Relaxed point defects in Sc5N4Zr5 (P-3m1)

Each is one defect in a periodic cell, named by the atoms that it adds and removes. Nearby atoms may have rearranged, and its site needn't be the most stable one. Unless it was free, the lattice is the bulk crystal's, which may come from another functional.

One N vacancy (N27Sc35Zr35), relaxed in PBEsol:
97
Lattice="-7.9414 -2.751 0 14.2944 -2.751 0 15.8827 5.5019 25.8167" pbc="T T T"
Sc -1.595 -2.766 -0.001
Sc 1.588 -2.751 -0.001
Sc -4.774 -2.738 -0.001
Sc 4.7 -2.713 0.048
Sc 8.007 -2.713 0.048
Sc 11.134 -2.749 -0.001
Sc 0 -0.075 0.048
N 4.774 -4.581 1.293
N 7.934 -4.579 1.293
N -3.177 -1.834 1.304
N 0.001 -1.827 1.294
N 3.182 -1.838 1.294
N 6.352 -1.844 1.293
N 9.523 -1.836 1.294
Sc 3.17 -3.673 2.535
Sc 6.353 -3.668 2.509
Sc 9.538 -3.672 2.531
Sc -1.596 -0.922 2.531
Sc 1.596 -0.92 2.535
Sc 4.765 -0.907 2.531
Sc 7.94 -0.908 2.535
N 1.588 -2.751 3.918
N 4.764 -2.75 3.927
N 7.943 -2.75 3.927
N 11.117 -2.75 3.918
N 0 -0.001 3.927
N 3.177 -0.001 3.918
N 6.354 0.001 3.918
Sc -0.001 -1.833 5.046
Sc 3.178 -1.834 5.046
Sc 6.352 -1.835 5.039
Sc 9.529 -1.835 5.046
Sc 12.708 -1.834 5.039
Sc 15.882 -1.832 5.039
Sc -3.177 -1.834 5.052
Zr 7.941 -2.751 7.831
Zr 11.119 -2.751 7.829
Zr 0 0 7.831
Zr 3.176 0.001 7.829
Zr 6.353 -0.001 7.829
Zr 9.53 0 7.83
Zr 12.707 0 7.831
Zr 6.354 -1.834 10.344
Zr 9.529 -1.835 10.345
Zr 12.706 -1.833 10.344
Zr 15.882 -1.834 10.344
Zr 4.765 0.917 10.345
Zr 7.941 0.918 10.345
Zr 11.119 0.917 10.345
Zr 3.177 0 12.907
Zr 6.353 0 12.907
Zr 9.53 0 12.907
Zr 12.707 0 12.909
Zr 15.883 -0.001 12.909
Zr 19.059 0 12.907
Zr 7.941 2.751 12.909
Zr 11.119 -0.916 15.469
Zr 14.294 -0.917 15.479
Zr 17.47 -0.916 15.47
Zr 6.354 1.835 15.47
Zr 9.528 1.835 15.469
Zr 12.706 1.833 15.47
Zr 15.883 1.832 15.469
Zr 9.53 0 17.983
Zr 12.704 0.002 17.99
Zr 15.885 0.001 17.99
Zr 19.06 0.001 17.987
Zr 7.941 2.748 17.99
Zr 14.295 2.749 17.987
Zr 11.116 2.751 17.987
Sc 6.357 1.82 20.757
Sc 9.527 1.827 20.761
Sc 12.692 1.837 20.757
Sc 15.89 1.835 20.761
Sc 19.054 1.84 20.761
Sc 22.236 1.834 20.805
Sc 25.422 1.844 20.757
N 15.88 -0.001 21.902
N 19.07 0.003 21.911
N 22.236 0.003 21.902
N 14.291 2.74 21.911
N 20.65 2.749 21.902
N 11.11 2.759 21.911
N 17.471 2.751 21.889
Sc 20.58 0.877 23.248
Sc 23.892 0.878 23.248
Sc 14.294 0.996 23.248
Sc 17.458 0.912 23.293
Sc 12.706 3.668 23.289
Sc 15.885 3.681 23.293
Sc 19.07 3.659 23.293
N 12.713 1.819 24.518
N 15.876 1.824 24.517
N 19.072 1.833 24.517
N 25.396 1.835 24.518
N 14.304 4.599 24.518
N 17.465 4.596 24.517
